Relaxed surfaces of SrNiSn4 (Cmcm)

Miller indices refer to the conventional cell with roughly a = 4.5 Å, b = 18.3 Å, c = 7.2 Å. A slab's termination, or an adsorbate's site, needn't be the most stable one. Unless it was free, the lattice is the bulk crystal's, which may come from another functional.

A (112) slab (8 Ni, 32 Sn and 8 Sr atoms), relaxed in r2SCAN:
48
Lattice="9.5225 0 0 -2.0764 11.2306 0 0 0 25.1863" pbc="T T F"
Sn 4.1 10.877 7.668
Sn 5.183 4.659 8.129
Sr 5.978 8.022 8.133
Sn 7.891 2.401 8.168
Ni 5.439 2.059 8.307
Sn -1.003 5.442 8.486
Sn 0.077 8.624 8.474
Sn -1.987 11.085 8.484
Sr 1.777 3.198 8.676
Sn 2.702 6.536 8.657
Sn 3.605 0.392 9.032
Ni 2.507 9.151 9.121
Sn 5.077 2.913 10.627
Ni 4.154 5.447 10.714
Sn 4.044 8.098 10.934
Sn 6.646 5.877 10.954
Sn 7.634 9.027 11.004
Sr 7.012 0.13 11.054
Sn 8.56 3.349 11.115
Sn 0.894 0.827 11.341
Sr 0.536 6.506 11.456
Sn 1.442 9.79 11.458
Ni 3.378 1.216 11.796
Sn 2.444 3.797 11.916
Sn 3.964 6.19 13.27
Ni 3.03 8.771 13.391
Sn 4.966 0.198 13.728
Sr 5.872 3.482 13.73
Sn 5.514 9.16 13.846
Sn 7.371 6.639 14.072
Sr -0.604 9.858 14.132
Sn 8.296 0.961 14.182
Sn -0.238 4.111 14.232
Sn 2.363 1.889 14.252
Ni 2.254 4.541 14.472
Sn 1.331 7.074 14.56
Ni 3.901 0.837 16.065
Sn 2.803 9.596 16.154
Sn 3.706 3.451 16.529
Sr 4.631 6.789 16.51
Sn 6.331 1.364 16.712
Sn 7.411 4.545 16.7
Sn 6.318 10.134 16.702
Ni 0.969 7.928 16.88
Sn 8.04 7.587 17.019
Sr 0.43 1.966 17.054
Sn 1.225 5.329 17.057
Sn 0.231 10.342 17.518

A (130) slab (6 Ni, 24 Sn and 6 Sr atoms), relaxed in r2SCAN:
36
Lattice="7.1658 0 0 0 11.4115 0 0 0 25.6543" pbc="T T F"
Sn 0.333 11.204 7.966
Sn 3.25 11.204 7.966
Sn 1.791 8.475 8.085
Sr 5.374 8.638 8.634
Ni 5.374 0.673 9.148
Sn 0.252 5.789 9.109
Sn 3.331 5.789 9.109
Sr 1.791 2.495 9.735
Sn 5.374 2.978 10.071
Ni 1.791 10.026 10.17
Sn 3.855 11.267 11.004
Sn 6.894 11.267 11.004
Sn 0.303 8.197 11.282
Sn 3.28 8.197 11.282
Sn 1.791 5.243 11.754
Sr 5.374 5.663 12.068
Ni 5.374 9.343 12.316
Sn 0 2.599 12.827
Sn 3.583 2.599 12.827
Ni 1.791 7.266 13.338
Sr 1.791 10.947 13.586
Sn 5.374 11.366 13.9
Sn 3.886 8.413 14.373
Sn 6.863 8.413 14.373
Sn 0.272 5.342 14.65
Sn 3.311 5.342 14.65
Ni 5.374 6.584 15.484
Sn 1.791 2.22 15.583
Sr 5.374 2.703 15.919
Ni 1.791 4.525 16.506
Sn 3.835 10.82 16.546
Sn 6.913 10.82 16.546
Sr 1.791 7.971 17.021
Sn 5.374 8.135 17.57
Sn 3.916 5.406 17.688
Sn 6.833 5.406 17.688

A (010) slab (8 Ni, 32 Sn and 8 Sr atoms), relaxed in r2SCAN:
48
Lattice="7.1658 0 0 0 8.8932 0 0 0 33.9187" pbc="T T F"
Sn 0.28 0 8.167
Sn 3.303 0 8.167
Sn 1.791 2.455 9.189
Sn 1.791 6.438 9.189
Sr 5.374 2.224 9.932
Sr 5.374 6.669 9.932
Sn 0.322 0 11.275
Sn 3.261 0 11.275
Sn 0.283 4.447 11.291
Sn 3.299 4.447 11.291
Ni 1.791 2.216 11.812
Ni 1.791 6.677 11.812
Ni 5.374 0 12.892
Ni 5.374 4.447 13.029
Sn 3.89 2.227 13.403
Sn 6.859 2.227 13.403
Sn 3.89 6.666 13.403
Sn 6.859 6.666 13.403
Sr 1.791 4.447 14.797
Sr 1.791 0 14.871
Sn 5.374 0 15.507
Sn 5.374 4.447 15.588
Sn 0 2.224 16.959
Sn 3.583 2.224 16.959
Sn 0 6.669 16.959
Sn 3.583 6.669 16.959
Sn 1.791 4.447 18.33
Sn 1.791 0 18.412
Sr 5.374 0 19.048
Sr 5.374 4.447 19.122
Sn 0.307 2.227 20.516
Sn 3.276 2.227 20.516
Sn 0.307 6.666 20.516
Sn 3.276 6.666 20.516
Ni 1.791 4.447 20.889
Ni 1.791 0 21.027
Ni 5.374 2.216 22.106
Ni 5.374 6.677 22.106
Sn 3.905 0 22.643
Sn 6.843 0 22.643
Sn 3.866 4.447 22.628
Sn 6.882 4.447 22.628
Sr 1.791 2.224 23.987
Sr 1.791 6.669 23.987
Sn 5.374 2.455 24.73
Sn 5.374 6.438 24.73
Sn 3.863 0 25.752
Sn 6.886 0 25.752

A (152) slab (10 Ni, 40 Sn and 10 Sr atoms), relaxed in r2SCAN:
60
Lattice="11.4209 0 0 -2.7647 11.5924 0 0 0 27.1054" pbc="T T F"
Sn 5.213 8.607 7.902
Sr -0.535 8.992 8.442
Sn 7.718 10.104 8.938
Sn 4.628 5.852 9.079
Sn 6.466 1.047 9.173
Sn -0.782 5.492 9.211
Sn 2.63 9.778 9.161
Sn 1.414 0.616 9.447
Ni 3.96 0.255 9.471
Sn 1.901 6.675 9.684
Ni 5.139 10.453 9.707
Sr 9.697 1.799 9.996
Sr 7.564 6.933 10.375
Sn 4.012 2.44 10.584
Sn 1.113 3.75 10.934
Sn 4.449 8.259 11.079
Sn 6.885 3.434 11.296
Ni -2.218 10.112 11.306
Sn -0.872 7.834 11.502
Sn 0.408 10.651 11.513
Ni 1.798 8.409 11.63
Sn 6.64 10.433 11.757
Sn 9.742 4.546 12.046
Sr 4.062 5.169 12.435
Sr 3.528 11.516 12.502
Sn 0.62 0.601 12.761
Sn 1.062 6.379 13.165
Ni 5.78 8.458 13.377
Sn 3.462 1.679 13.553
Sn 9.173 1.679 13.553
Sn 7.088 6.099 13.554
Sn 8.493 8.851 13.552
Ni 9.801 6.491 13.728
Sn 3.098 8.57 13.94
Sn 6.305 2.757 14.344
Sr 0.632 3.433 14.603
Sr 0.099 9.78 14.67
Sn 5.839 10.403 15.059
Sn 8.941 4.517 15.348
Ni 2.362 6.541 15.475
Sn 3.753 4.299 15.593
Sn 5.032 7.115 15.603
Ni 6.378 4.837 15.8
Sn -2.725 11.516 15.809
Sn -0.289 6.691 16.027
Sn 3.047 11.2 16.172
Sn 2.913 0.917 16.522
Sr 8.017 8.017 16.73
Sr 8.649 1.559 17.11
Ni -0.978 4.497 17.399
Sn 2.259 8.274 17.421
Ni 2.965 3.102 17.635
Sn 5.511 2.741 17.658
Sn 0.459 2.31 17.932
Sn 1.53 5.172 17.944
Sn 4.942 9.457 17.894
Sn -0.468 9.097 18.027
Sn 7.863 4.845 18.167
Sr 4.695 5.957 18.663
Sn -1.052 6.343 19.204

A (152) slab (16 Ni, 64 Sn and 16 Sr atoms), relaxed in r2SCAN:
96
Lattice="11.4209 0 0 -2.7647 11.5924 0 0 0 33.7907" pbc="T T F"
Sn 5.263 8.549 7.908
Sr -0.488 8.95 8.485
Sn 7.753 10.048 8.956
Sn 6.494 1.053 9.057
Sn -0.737 5.424 9.234
Sn 4.647 5.815 9.168
Sn 2.673 9.788 9.154
Sn 1.458 0.64 9.422
Ni 4.016 0.296 9.466
Ni 5.177 10.427 9.681
Sr 9.712 1.827 9.841
Sn 1.92 6.669 9.751
Sn 4.033 2.552 10.462
Sr 7.597 6.937 10.482
Sn 1.153 3.804 11.039
Sn 4.48 8.265 11.116
Sn 6.93 3.429 11.255
Ni -2.193 10.116 11.335
Sn 0.429 10.699 11.503
Sn -0.82 7.863 11.56
Ni 1.818 8.443 11.66
Sn 6.666 10.472 11.745
Sn 9.762 4.605 12.091
Sr 3.563 11.573 12.347
Sn 0.635 0.754 12.544
Sr 4.111 5.172 12.614
Sn 1.084 6.43 13.306
Sn 9.134 1.839 13.411
Ni 5.808 8.501 13.444
Sn 3.511 1.702 13.527
Sn 8.499 8.959 13.618
Sn 7.123 6.188 13.705
Ni 9.807 6.576 13.753
Sn 3.152 8.656 13.931
Sn 6.322 2.88 14.266
Sr 0.609 3.409 14.681
Sr 0.113 9.885 14.689
Sn 5.814 10.513 15.012
Sn 9.012 4.719 15.526
Sn 5.705 0.05 15.731
Ni 2.342 6.783 15.671
Sn -0.007 0.039 15.779
Sn 5.035 7.207 15.768
Sn 3.632 4.43 15.86
Ni 6.329 4.861 15.903
Sn -0.318 6.902 16.086
Sn 2.819 1.134 16.536
Sr 8.522 1.739 16.913
Sr 8.093 8.174 16.878
Sn 2.375 8.78 17.255
Sn 5.511 3.012 17.705
Ni -1.136 5.053 17.888
Sn 1.561 5.484 17.93
Sn 0.158 2.707 18.022
Sn 5.201 9.875 18.011
Ni 2.851 3.131 18.12
Sn -0.511 9.864 18.059
Sn 7.602 5.195 18.265
Sn 8.036 10.993 18.779
Sr 5.081 0.029 19.102
Sr 4.584 6.505 19.109
Sn -1.128 7.034 19.524
Sn 2.041 1.258 19.86
Ni 6.808 3.338 20.038
Sn 9.492 3.726 20.086
Sn 8.116 0.954 20.173
Ni 10.807 1.413 20.346
Sn 1.682 8.212 20.264
Sn 7.481 8.074 20.38
Sn 4.11 3.484 20.485
Sr 1.083 4.742 21.176
Sn 4.558 9.159 21.247
Sr -1.134 9.934 21.444
Sn 6.852 5.309 21.7
Sn 7.184 11.034 22.045
Ni 3.376 1.471 22.131
Sn 6.014 2.051 22.23
Sn 2 10.807 22.288
Sn 9.685 6.485 22.536
Ni 4.622 11.39 22.455
Sn 0.714 1.649 22.675
Sn 4.04 6.11 22.751
Sr 9.017 2.977 23.309
Sn 1.16 7.361 23.329
Sr 6.902 8.087 23.949
Sn 3.273 3.245 24.04
Ni 8.673 11.079 24.11
Ni 1.178 9.618 24.324
Sn 3.735 9.274 24.369
Sn 2.521 0.125 24.637
Sn 0.546 4.099 24.622
Sn 5.93 4.49 24.557
Sn -1.301 8.861 24.734
Sn 6.097 11.458 24.835
Sr 5.682 0.964 25.306
Sn -0.069 1.365 25.882

A (132) slab (10 Ni, 40 Sn and 10 Sr atoms), relaxed in r2SCAN with the first 22 atoms held:
60
Lattice="11.4115 0 0 -5.198 10.1695 0 0 0 28.1115" pbc="T T F"
Ni 1.902 1.654 11.867
Sr 5.783 1.693 11.906
Sn 0.301 3.839 11.919
Sn 3.791 7.089 12.215
Sn 8.813 0.035 12.785
Sn 6.214 5.12 12.785
Sn 8.636 3.152 13.355
Sn 0.715 6.402 13.65
Sr 6.645 8.547 13.663
Ni -0.886 8.587 13.702
Sn 3.314 0.91 14.06
Sn 0.301 1.721 14.051
Ni -0.697 4.214 14.409
Sr 3.184 4.253 14.449
Sn -2.298 6.399 14.462
Sn 1.192 9.649 14.757
Sn 6.214 2.596 15.327
Sn 3.615 7.68 15.327
Sn 6.037 5.712 15.897
Sr 9.243 0.938 16.205
Ni 1.713 0.977 16.244
Sn -1.884 8.962 16.192
Sn 0.603 0.02 7.896
Sn -2.229 8.411 8.314
Sn 6.06 1.621 8.487
Sr 0.684 3.583 8.687
Sn 0.562 7.039 8.917
Ni 4.378 3.537 9.048
Sn 3.482 5.978 9.011
Sn 3.113 1.31 9.266
Sr 3.238 9.401 9.265
Ni -0.281 9.596 9.552
Sn 6.509 4.607 9.687
Sn 6.505 7.847 9.952
Sn 8.841 2.615 10.198
Sn -0.161 0.665 10.772
Sr -2.099 6.019 11.061
Sn 3.291 3.906 11.259
Ni 1.689 6.045 11.261
Sn -2.229 9.395 11.462
Sn 0.816 8.525 11.568
Sn 9.083 4.284 16.544
Sn 0.71 3.399 16.642
Sr 0.51 6.751 16.823
Ni -3.24 6.743 16.889
Sn 6.532 8.91 16.871
Sn 3.769 1.969 17.389
Sn 3.43 4.971 17.963
Sn 0.858 10.078 18.048
Ni -1.121 3.354 18.596
Sn 3.264 8.028 18.594
Sr 6.666 3.425 18.713
Sn 0.524 1.319 18.894
Sn 6.371 6.824 19.125
Ni 5.381 9.241 19.054
Sn -1.944 5.842 19.175
Sr -2.365 9.208 19.454
Sn 9.034 1.054 19.636
Sn 0.906 4.546 19.741
Sn 0.587 7.621 20.149

A (113) slab (10 Ni, 40 Sn and 10 Sr atoms), relaxed in r2SCAN with the first 21 atoms held:
60
Lattice="9.5225 0 0 -3.1146 14.8188 0 0 0 25.5719" pbc="T T F"
Ni 3.091 9.522 10.913
Sn 0.36 13.956 10.987
Sn 3.971 6.979 11.225
Sn 5.582 10.045 11.203
Sr -0.522 10.764 11.6
Sn 7.446 7.569 11.882
Sr 5.892 4.375 12.163
Sn 1.399 8.16 12.538
Sn -0.212 5.093 12.56
Sn 5.009 1.182 12.776
Ni 2.279 5.617 12.85
Sn 8.484 2.052 12.927
Ni 2.053 13.306 13.004
Sn 2.437 2.922 13.077
Sn 2.933 10.763 13.316
Sn 4.543 13.83 13.293
Sr -1.56 14.548 13.69
Sn 6.408 11.354 13.972
Sr 4.853 8.159 14.254
Sn 0.36 11.944 14.629
Sn -1.25 8.878 14.651
Sn -2.827 14.559 8.016
Sr 4.955 11.524 8.093
Sn -1.134 12.116 8.229
Sn 3.415 0.428 8.284
Sn 4.08 8.267 8.511
Sn 1.603 10.217 8.718
Sn 4.971 3.21 8.924
Sn 7.438 9.133 8.864
Ni 1.174 12.759 8.928
Sn 6.757 6.119 9.009
Ni 4.314 5.71 9.116
Sr 0.636 6.997 9.461
Sn 8.573 3.795 9.867
Sr 6.942 0.597 10.009
Sn 2.495 4.293 10.31
Sn 0.926 1.383 10.428
Sn 2.947 12.183 10.676
Ni 3.401 1.838 10.791
Sn 6.6 13.099 10.769
Sn 4.044 4.907 14.81
Ni 1.235 9.415 14.946
Ni 4.077 2.242 14.989
Sn 7.276 5.749 15.153
Sn 1.449 6.758 15.19
Sn 1.871 14.66 15.522
Sr 0.485 3.546 15.722
Sn 8.34 0.468 15.956
Sn 6.36 2.879 16.022
Sr 3.696 11.979 16.379
Ni 0.011 13.269 16.706
Sn 2.46 0.958 16.83
Ni 3.279 6.144 16.879
Sn 6.411 9.86 16.938
Sn -2.439 12.854 16.869
Sn 2.822 8.701 17.135
Sn 0.255 10.733 17.351
Sn 3.841 3.635 17.544
Sn 5.563 6.843 17.549
Sr -0.636 7.534 17.683

A (132) slab (10 Ni, 40 Sn and 10 Sr atoms), relaxed in r2SCAN with the first 21 atoms held:
60
Lattice="11.4115 0 0 -5.198 10.1695 0 0 0 27.5416" pbc="T T F"
Sn 3.314 5.959 11.518
Sn 0.301 6.771 11.509
Sn 2.9 1.278 11.919
Ni -0.697 9.263 11.867
Sr 3.184 9.303 11.906
Sn 6.39 4.529 12.215
Sn 8.813 2.56 12.785
Sn 6.214 7.645 12.785
Sn -0.177 0.592 13.355
Sn 3.314 3.842 13.65
Sr -2.168 5.987 13.663
Ni 1.713 6.026 13.702
Sn 0.715 8.519 14.06
Sn -2.298 9.331 14.051
Ni 1.902 1.654 14.409
Sr 5.783 1.693 14.449
Sn 0.301 3.839 14.462
Sn 3.791 7.089 14.757
Sn 8.813 0.035 15.327
Sn 6.214 5.12 15.327
Sn 8.636 3.152 15.897
Sn 0.345 2.623 7.934
Sn -2.12 7.436 7.942
Sn 0.186 5.642 8.331
Sn 3.311 9.152 8.414
Sr 3.279 0.937 8.623
Sn 3.028 4.368 8.924
Ni 6.939 0.949 9.024
Sn 5.988 3.38 8.96
Sr 5.772 6.838 9.279
Sn 0.447 8.875 9.304
Sn 9.089 2.109 9.518
Ni 2.138 6.887 9.483
Sn 0.104 0.163 10.089
Sn -2.468 5.234 10.121
Sn -2.794 8.265 10.808
Sn 5.872 1.337 11.236
Ni 4.257 3.489 11.238
Sr 0.476 3.458 11.263
Sr 6.657 8.513 16.128
Sn 0.733 6.396 16.155
Ni -0.881 8.556 16.228
Sn 0.198 1.691 16.502
Sn 3.265 0.828 16.638
Sn -2.272 6.326 16.847
Ni -0.661 4.177 16.865
Sr 3.109 4.223 17.005
Sn 1.06 9.631 17.485
Sn 3.551 7.645 17.917
Sn 6.021 2.51 17.982
Sn 5.882 5.656 18.405
Ni 1.299 0.631 18.508
Sr 9.225 0.862 18.731
Sn -2.051 8.916 18.9
Ni -3.375 6.691 19.044
Sn 8.932 4.247 19.126
Sn 0.541 3.152 19.157
Sr 0.273 6.537 19.355
Sn 6.37 8.624 19.551
Sn 3.299 1.735 19.698

A (110) slab (12 Ni, 48 Sn and 12 Sr atoms), relaxed in r2SCAN:
72
Lattice="7.1658 0 0 0 19.045 0 0 0 28.3711" pbc="T T F"
Sn 0.187 0.466 7.551
Sn 3.396 0.466 7.551
Sn 0.296 3.392 8.429
Sn 3.287 3.392 8.429
Sn 0.324 13.675 8.679
Sn 3.259 13.675 8.679
Sn 5.374 17.524 8.989
Ni 5.374 4.677 9.206
Sr 1.791 6.618 9.176
Sn 5.374 7.229 9.164
Sr 1.791 16.759 9.323
Ni 5.374 15.016 9.379
Sn 1.791 11.254 9.769
Sn 1.791 1.022 10.12
Sr 5.374 11.303 10.08
Sr 5.374 1.566 10.484
Ni 1.791 3.41 10.946
Ni 1.791 13.502 11.14
Sn 3.865 4.947 11.218
Sn 6.884 4.947 11.218
Sn 3.879 14.938 11.466
Sn 6.87 14.938 11.466
Sn 3.82 8.341 11.553
Sn 6.929 8.341 11.553
Sn 3.707 17.986 12.086
Sn 7.042 17.986 12.086
Sn 0.275 12.148 12.744
Sn 3.308 12.148 12.744
Sn 0.274 2.42 12.928
Sn 3.309 2.42 12.928
Ni 5.374 4.215 13.278
Ni 5.374 13.728 13.433
Sr 1.791 5.979 13.594
Sn 5.374 6.69 13.846
Sr 1.791 15.406 14.066
Sn 1.791 9.313 14.177
Sn 5.374 16.14 14.195
Sr 5.374 10.047 14.305
Sn 1.791 18.763 14.526
Sr 5.374 0.429 14.778
Ni 1.791 11.725 14.938
Ni 1.791 2.193 15.093
Sn 3.857 3.988 15.444
Sn 6.891 3.988 15.444
Sn 3.858 13.305 15.627
Sn 6.89 13.305 15.627
Sn 0.124 7.467 16.285
Sn 3.459 7.467 16.285
Sn 0.237 17.112 16.818
Sn 3.346 17.112 16.818
Sn 0.296 10.515 16.905
Sn 3.287 10.515 16.905
Sn 0.282 1.461 17.154
Sn 3.301 1.461 17.154
Ni 5.374 11.951 17.231
Ni 5.374 2.998 17.425
Sr 1.791 4.842 17.887
Sn 5.374 5.386 18.251
Sr 1.791 14.15 18.291
Sn 5.374 14.199 18.602
Sr 5.374 8.694 19.048
Ni 1.791 10.437 18.993
Ni 1.791 1.731 19.165
Sn 1.791 18.224 19.208
Sr 5.374 18.835 19.195
Sn 1.791 7.929 19.382
Sn 3.907 11.778 19.692
Sn 6.842 11.778 19.692
Sn 3.879 3.016 19.942
Sn 6.87 3.016 19.942
Sn 3.77 5.942 20.82
Sn 6.979 5.942 20.82

A (021) slab (8 Ni, 32 Sn and 8 Sr atoms), relaxed in r2SCAN:
48
Lattice="8.8932 0 0 -2.2233 11.7083 0 0 0 26.7339" pbc="T T F"
Sn 6.651 11.57 8.028
Sr 2.149 2.709 8.214
Sr 6.735 2.704 8.227
Sn 4.443 5.247 8.686
Sn -0.003 5.275 8.719
Ni 2.23 6.161 9.839
Ni 6.664 6.17 9.817
Sn 4.299 11.237 9.809
Sn 0.145 11.255 9.772
Sn 2.201 8.774 9.888
Sn 6.695 8.825 9.915
Sn 4.44 1.763 10.469
Sn 0.005 1.678 10.568
Sn -0.007 6.883 11.138
Sn 4.455 6.902 11.127
Sn 2.296 4.127 11.247
Sn 6.594 4.155 11.246
Ni -0.016 9.509 11.63
Ni 4.458 9.501 11.693
Sn 2.22 10.708 12.404
Sn 6.669 10.73 12.354
Sr 2.239 1.428 13.182
Sr 6.651 1.454 13.153
Sn 0.023 4.335 13.317
Sn 4.424 4.436 13.417
Sr 2.207 7.343 13.552
Sr 6.689 7.317 13.58
Sn 0.003 9.771 14.33
Sn 4.448 9.75 14.38
Ni 6.658 10.978 15.041
Ni 2.239 10.971 15.104
Sn 2.15 4.645 15.487
Sn 6.746 4.616 15.488
Sn -0.009 1.869 15.607
Sn 4.453 1.888 15.596
Sn 4.442 7.093 16.166
Sn 0.006 7.008 16.265
Sn 0.023 11.705 16.846
Sn 4.422 11.655 16.819
Ni 2.217 2.611 16.895
Ni 6.676 2.601 16.917
Sn 6.818 9.243 16.925
Sn 2.078 9.225 16.962
Sn 0.004 3.524 18.048
Sn 4.449 3.496 18.014
Sr 2.297 6.062 18.52
Sr 6.604 6.067 18.507
Sn 4.466 8.909 18.706

A (001) slab (8 Ni, 32 Sn and 8 Sr atoms), relaxed in r2SCAN:
48
Lattice="8.8932 0 0 -2.2233 9.2593 0 0 0 29.7315" pbc="T T F"
Sn 4.444 3.692 8.129
Sn 0 0.199 8.178
Sn -0.002 3.353 8.177
Sn 2.614 1.393 9.036
Sn 6.276 1.392 9.03
Sr -0.055 7.01 9.478
Sr 4.499 7.014 9.504
Ni 6.678 3.74 9.797
Ni 2.213 3.75 9.779
Sn 0.004 3.371 11.107
Sn 4.44 3.458 11.118
Sn 2.223 9.189 11.214
Sn -2.222 9.258 11.279
Sn 2.204 5.619 11.544
Sn 6.69 5.601 11.577
Sn -0.031 7.888 12.93
Sn 4.477 7.907 12.94
Ni 0.004 5.314 13.05
Ni 4.444 5.361 13.059
Sr 2.231 2.054 13.177
Sr 6.659 2.074 13.176
Sn 2.218 5.674 14.564
Sn 6.677 5.656 14.58
Sn 2.224 9.256 14.816
Sn -0.001 0.004 14.916
Sn 0.005 3.585 15.167
Sn 4.44 3.603 15.151
Sr -0.007 7.205 16.554
Sr 4.457 7.185 16.556
Ni 2.22 3.945 16.681
Ni 6.673 3.899 16.672
Sn 2.255 1.371 16.801
Sn 6.64 1.352 16.791
Sn 0.019 3.641 18.187
Sn 4.427 3.659 18.154
Sn 4.446 0.001 18.453
Sn 0 0.07 18.518
Sn 6.676 5.801 18.613
Sn 2.219 5.889 18.625
Ni 4.438 5.52 19.935
Ni 0.011 5.509 19.953
Sr 6.618 2.245 20.227
Sr 2.278 2.249 20.253
Sn -0.391 7.867 20.696
Sn 4.84 7.867 20.702
Sn 6.673 5.568 21.603
Sn 2.225 5.906 21.554
Sn 2.224 9.06 21.554

A (133) slab (12 Ni, 48 Sn and 12 Sr atoms), relaxed in r2SCAN with the first 27 atoms held:
72
Lattice="11.4115 0 0 3.6146 12.981 0 0 0 27.3194" pbc="T T F"
Ni 4.501 3.385 11.653
Sr 8.382 3.432 11.683
Sn 5.499 0.871 11.79
Sn 8.813 6.964 11.874
Sn 8.512 0.077 11.957
Sr 9.243 10.497 12.064
Ni 13.125 10.543 12.094
Sn 3.314 8.39 12.471
Sn 11.235 5.145 12.818
Sn 11.412 1.978 12.869
Sn 3.791 11.791 12.921
Sn 11.712 8.546 13.268
Ni 1.902 6.394 13.644
Sr 5.783 6.44 13.675
Sn 2.9 3.879 13.781
Sn 5.913 3.085 13.949
Sn 6.214 9.973 13.865
Sr 3.03 0.524 14.055
Ni 6.911 0.57 14.086
Sn 12.126 11.399 14.463
Sn 8.636 8.154 14.81
Sn 8.989 1.819 14.913
Sn 8.813 4.986 14.861
Sn 9.113 11.555 15.259
Ni 10.714 9.402 15.636
Sr 3.184 9.448 15.667
Sn 11.712 6.888 15.773
Sn 3.26 7.899 7.748
Sr 5.973 10.334 7.874
Sn 5.988 6.885 7.978
Sn 2.858 0.854 8.149
Sr 3.164 4.488 8.225
Sn 8.506 2.479 8.346
Ni 6.951 4.541 8.532
Sn 8.889 12.162 8.736
Sn 9.092 5.714 8.911
Sn 8.863 8.885 8.955
Sn 5.591 2.451 9.172
Sr 10.96 0.442 9.638
Sn 11.764 11.008 9.683
Ni 7.213 0.51 9.784
Sn 11.382 3.944 9.842
Sn 3.242 10 9.829
Sr 11.903 7.532 9.987
Ni 4.351 7.533 10.236
Sn 5.908 5.427 10.631
Sn 2.405 2.191 10.848
Sn 6.402 12.116 10.806
Sn 6.437 8.791 10.927
Sn 2.9 5.569 11.309
Ni 4.236 3.518 16.016
Sr 11.927 3.473 16.024
Sn 3.339 6.064 15.977
Sn 3.609 12.914 15.972
Sn 5.855 1.521 16.571
Sn 5.983 7.9 16.956
Sn 5.996 11.042 17.061
Sn 6.102 4.737 17.295
Ni 8.117 12.364 17.359
Sn 2.967 1.38 17.502
Sn 8.762 3.135 17.713
Sr 11.795 12.461 17.669
Sr 9.056 6.628 17.935
Ni 13.015 6.605 17.894
Sn 9.119 10.029 17.889
Sn 12.11 9.049 18.054
Sn 3.279 4.51 18.64
Sn 3.433 11.077 18.696
Sn 10.962 1.205 18.803
Ni 1.45 2.757 18.851
Sn 3.623 7.715 18.941
Sn 11.588 4.843 19.219

A (041) slab (12 Ni, 48 Sn and 12 Sr atoms), relaxed in r2SCAN:
72
Lattice="8.8932 0 0 -2.2233 17.0625 0 0 0 27.066" pbc="T T F"
Sn -0.246 11.172 7.759
Sn 4.685 11.194 7.783
Sn 6.68 13.474 8.068
Sn 6.669 9.075 8.717
Sn -0.012 5.32 8.814
Sn 4.465 5.315 8.82
Sn 2.224 9.136 8.778
Sr 2.224 2.746 9.085
Sr 6.674 2.724 9.08
Ni 2.227 6.587 9.51
Ni 6.674 6.635 9.545
Sn 8.883 0.014 9.833
Sn 4.463 0.06 9.88
Ni 0.022 10.269 10.196
Ni 4.44 10.261 10.209
Sn 2.228 11.79 10.279
Sn 6.676 11.683 10.43
Sr 0.05 14.338 10.429
Sr 4.405 14.34 10.419
Sn 0.018 7.7 10.491
Sn 4.436 7.692 10.495
Sn 6.692 5.183 11.542
Sn 2.202 5.217 11.554
Sn -0.003 2.928 11.668
Sn 4.451 2.946 11.669
Sn 2.216 0.651 11.802
Sn 6.678 0.665 11.853
Sn 0.051 11.332 12.528
Sn 4.399 11.346 12.533
Sr 2.23 8.844 12.716
Sr 6.67 8.834 12.714
Sn 6.661 15.346 12.762
Sn 2.235 15.361 12.804
Ni 6.663 12.702 13.027
Ni 2.228 12.74 13.097
Sn 0.006 6.038 13.544
Sn 4.44 6 13.522
Ni -0.005 16.361 13.969
Ni 4.453 16.399 14.039
Sr 2.217 3.193 14.35
Sn -0.012 13.739 14.262
Sn 4.456 13.754 14.304
Sr 6.67 3.203 14.352
Sn 0.048 0.692 14.533
Sn 4.395 0.706 14.538
Sn 6.661 11.373 15.213
Sn 2.23 11.387 15.264
Sn -0.005 9.092 15.397
Sn 4.45 9.11 15.398
Sn 2.245 6.821 15.512
Sn 6.648 6.855 15.524
Sn 6.663 0.355 16.636
Sn 0.011 4.345 16.571
Sn 4.428 4.337 16.575
Sr 2.174 14.762 16.637
Sr 6.711 14.76 16.647
Sn 2.218 0.248 16.787
Ni 0.007 1.777 16.857
Ni 4.424 1.769 16.87
Sn -0.016 11.978 17.186
Sn 4.457 12.024 17.233
Ni 6.666 5.402 17.521
Ni 2.219 5.45 17.556
Sr 2.222 9.292 17.981
Sr 6.666 9.314 17.986
Sn -0.018 6.723 18.246
Sn 2.223 2.902 18.288
Sn 6.671 2.962 18.349
Sn 4.458 6.717 18.252
Sn 4.436 15.626 18.998
Sn 8.654 0.844 19.283
Sn 4.693 0.866 19.307
